Relaxed surfaces of YZnSn2 (P4/nmm)

Miller indices refer to the conventional cell with roughly a = 4.3 Å, c = 9.9 Å. A slab's termination, or an adsorbate's site, needn't be the most stable one. Unless it was free, the lattice is the bulk crystal's, which may come from another functional.

A (001) slab with Sn4 beyond the crystal's formula (Sn8Y2Zn2), relaxed in r2SCAN:
12
Lattice="4.3339 0 0 0 4.3339 0 0 0 30.156" pbc="T T F"
Sn 3.25 3.25 7.947
Sn 3.25 1.083 10.104
Sn 1.083 3.25 10.104
Y 1.083 1.083 12.582
Sn 3.25 3.25 13.345
Zn 3.25 1.083 15.078
Zn 1.083 3.25 15.078
Sn 1.083 1.083 16.811
Y 3.25 3.25 17.574
Sn 3.25 1.083 20.052
Sn 1.083 3.25 20.052
Sn 1.083 1.083 22.209

A (001) slab with Sn6 beyond the crystal's formula (Sn10Y2Zn2), relaxed in r2SCAN:
14
Lattice="4.3339 0 0 0 4.3339 0 0 0 31.5834" pbc="T T F"
Sn 3.249 1.085 7.932
Sn 1.082 3.252 7.919
Sn 1.087 3.25 10.842
Sn 3.254 1.084 10.855
Y 1.088 1.083 13.292
Sn 3.255 3.249 14.041
Zn 3.246 1.082 15.791
Zn 1.088 3.249 15.792
Sn 1.079 1.082 17.542
Y 3.245 3.249 18.292
Sn 3.247 1.083 20.742
Sn 1.08 3.25 20.729
Sn 3.252 1.085 23.664
Sn 1.085 3.252 23.651

A (001) slab with Sn10Y2 beyond the crystal's formula (Sn14Y4Zn2), relaxed in r2SCAN:
20
Lattice="4.3339 0 0 0 8.6677 0 0 0 25.1995" pbc="T T F"
Sn 3.25 7.579 7.003
Sn 1.083 1.329 7.222
Sn 1.083 5.183 7.22
Zn 3.25 3.252 7.875
Sn 1.083 7.591 9.255
Sn 1.083 3.254 9.757
Y 3.25 1.025 10.114
Y 3.25 5.48 10.12
Sn 1.083 1.081 12.562
Sn 3.25 3.253 12.638
Sn 1.083 5.423 12.618
Sn 3.25 7.579 12.582
Y 1.083 3.308 15.085
Y 1.083 7.522 15.08
Sn 3.25 1.08 15.443
Sn 3.25 5.411 15.945
Zn 1.083 1.082 17.325
Sn 3.25 3.005 17.978
Sn 3.25 7.819 17.979
Sn 1.083 5.422 18.196

A (001) slab with Sn2Zn2 beyond the crystal's formula (Sn6Y2Zn4), relaxed in r2SCAN:
12
Lattice="4.3339 0 0 0 4.3339 0 0 0 28.7152" pbc="T T F"
Sn 3.25 3.25 7.87
Zn 3.25 1.083 9.51
Zn 1.083 3.25 9.51
Sn 1.083 1.083 11.372
Y 3.25 3.25 11.825
Sn 3.25 1.083 14.358
Sn 1.083 3.25 14.358
Y 1.083 1.083 16.89
Sn 3.25 3.25 17.343
Zn 3.25 1.083 19.206
Zn 1.083 3.25 19.206
Sn 1.083 1.083 20.845

A (001) slab with Sn2 beyond the crystal's formula (Sn6Y2Zn2), relaxed in r2SCAN:
10
Lattice="4.3339 0 0 0 4.3339 0 0 0 25.1995" pbc="T T F"
Sn 3.25 1.083 7.183
Zn 1.083 3.25 7.786
Sn 1.083 1.083 9.518
Y 3.25 3.25 10.137
Sn 3.25 1.083 12.586
Sn 1.083 3.25 12.614
Y 1.083 1.083 15.062
Sn 3.25 3.25 15.681
Zn 3.25 1.083 17.414
Sn 1.083 3.25 18.017
